Relaxed structures: Zn0.3125Cd0.6875Se/Zn0.375Cd0.0625Mg0.5625S0.4375Se0.5625 on InP(001)

Each layer is strained to the substrate's lattice, and an alloy is one quasirandom cell.

Bulk Zn0.375Cd0.0625Mg0.5625S0.4375Se0.5625, strained in its (001) plane (1 Cd, 9 Mg, 7 S, 9 Se and 6 Zn atoms), relaxed in r2SCAN+rVV10:
32
Lattice="8.3226 0 0 0 8.3226 0 0 0 10.9328" pbc="T T T"
Mg 0.024 0.111 0.646
Zn 4.137 0.031 0.72
Mg 8.269 4.097 0.688
Mg 4.217 4.121 0.777
Se 6.192 0.105 2.089
Se 2.057 4.138 2.135
S 6.266 4.078 2.098
Se 2.133 0.024 2.159
Mg 6.236 6.179 3.375
Zn 2.097 2.107 3.522
Zn 6.223 2.168 3.462
Zn 2.081 6.22 3.452
S 8.301 2.102 4.683
S 4.177 2.219 4.715
Se 4.114 6.107 4.816
Se 0.037 6.215 4.8
Cd 4.179 0.094 6.11
Mg 8.267 0.098 6.074
Mg 0.014 4.048 6.171
Zn 4.143 4.049 6.194
S 6.18 4.118 7.438
S 6.304 0.034 7.505
S 2.142 4.044 7.492
Se 2.005 0.081 7.578
Mg 6.23 6.237 8.737
Mg 6.292 2.082 8.83
Mg 2.122 6.139 8.823
Zn 2.049 2.15 8.899
Se 4.119 2.037 10.231
S 0.048 2.129 10.17
Se 8.308 6.233 10.231
Se 4.198 6.277 10.307

A superlattice of the two layers (16 Cd, 13 Mg, 10 S, 38 Se and 19 Zn atoms), relaxed in r2SCAN:
96
Lattice="8.3226 0 0 0 8.3226 0 0 0 34.6633" pbc="T T T"
Zn 4.193 0.102 0.657
Zn 8.292 0.101 0.673
Cd 4.189 4.084 0.682
Zn 8.298 4.064 0.665
Se 2.086 0.057 1.965
Se 6.239 0.124 2.095
Se 1.967 4.144 2.074
Se 6.356 4.05 2.19
Zn 6.266 2.061 3.638
Cd 2.062 6.296 3.58
Cd 6.257 6.275 3.639
Cd 2.073 2.063 3.668
Se 4.279 2.085 5.114
Se 8.215 2.068 5.141
Se 4.131 6.248 5.222
Se 0.027 6.247 5.251
Cd 0.012 0.035 6.81
Cd 4.136 0.043 6.8
Cd 0.017 4.118 6.81
Cd 4.139 4.127 6.803
Se 6.241 0.004 8.378
Se 6.239 4.164 8.396
Se 2.065 0.11 8.466
Se 2.077 4.037 8.488
Zn 2.051 2.058 9.972
Cd 6.271 2.073 9.994
Cd 2.045 6.245 9.973
Cd 6.274 6.256 9.984
Se 4.047 1.977 11.416
Se 0.109 2.092 11.527
Se 4.165 6.343 11.544
Se 8.312 6.231 11.656
Zn 0.01 0.036 12.931
Zn 4.152 0.037 12.922
Zn 0.001 4.126 12.975
Cd 4.164 4.118 12.952
Se 6.238 0.129 14.297
Se 2.085 8.32 14.277
Se 1.979 4.177 14.411
Se 6.341 4.051 14.451
Cd 2.087 2.044 15.935
Zn 6.256 2.037 15.876
Cd 6.248 6.307 15.864
Cd 2.077 6.295 15.971
Se 4.291 2.01 17.396
Se 8.204 2.05 17.385
Se 8.289 6.26 17.548
Se 4.195 6.301 17.552
Zn 4.194 0.043 18.91
Mg 4.242 4.103 18.903
Mg 8.243 4.103 18.908
Mg 8.309 0.05 18.954
Se 2.083 4.122 20.299
S 6.241 4.079 20.318
Se 2.169 0.043 20.351
Se 6.171 0.082 20.38
Mg 6.223 6.147 21.633
Zn 2.106 6.215 21.637
Zn 2.106 2.116 21.746
Zn 6.221 2.175 21.706
S 8.312 2.111 22.926
S 4.173 2.223 22.969
Se 0.059 6.219 23.008
Se 4.102 6.108 23.062
Mg 8.279 0.094 24.322
Cd 4.182 0.094 24.374
Mg 0.023 4.067 24.415
Zn 4.136 4.056 24.453
S 6.186 4.122 25.683
S 6.315 0.03 25.773
S 2.138 4.058 25.754
Se 2.003 0.086 25.851
Mg 6.219 6.223 27.01
Mg 6.277 2.096 27.096
Mg 2.106 6.145 27.101
Zn 2.045 2.167 27.177
S 0.039 2.147 28.439
Se 4.113 2.065 28.52
Se 8.297 6.172 28.507
Se 4.187 6.262 28.59
Mg 0.034 0.086 29.775
Zn 4.135 0.034 29.924
Mg 4.207 4.128 30.048
Mg 8.278 4.064 29.972
Se 6.236 0.104 31.228
Se 2.091 0.024 31.326
S 6.262 4.061 31.384
Se 2.061 4.141 31.453
Mg 6.268 6.224 32.567
Zn 6.258 2.089 32.706
Zn 2.051 6.28 32.715
Zn 2.065 2.047 32.779
S 4.185 1.979 33.912
S 8.298 2.075 34.001
Se 4.151 6.355 33.984
Se 0.005 6.252 34.089
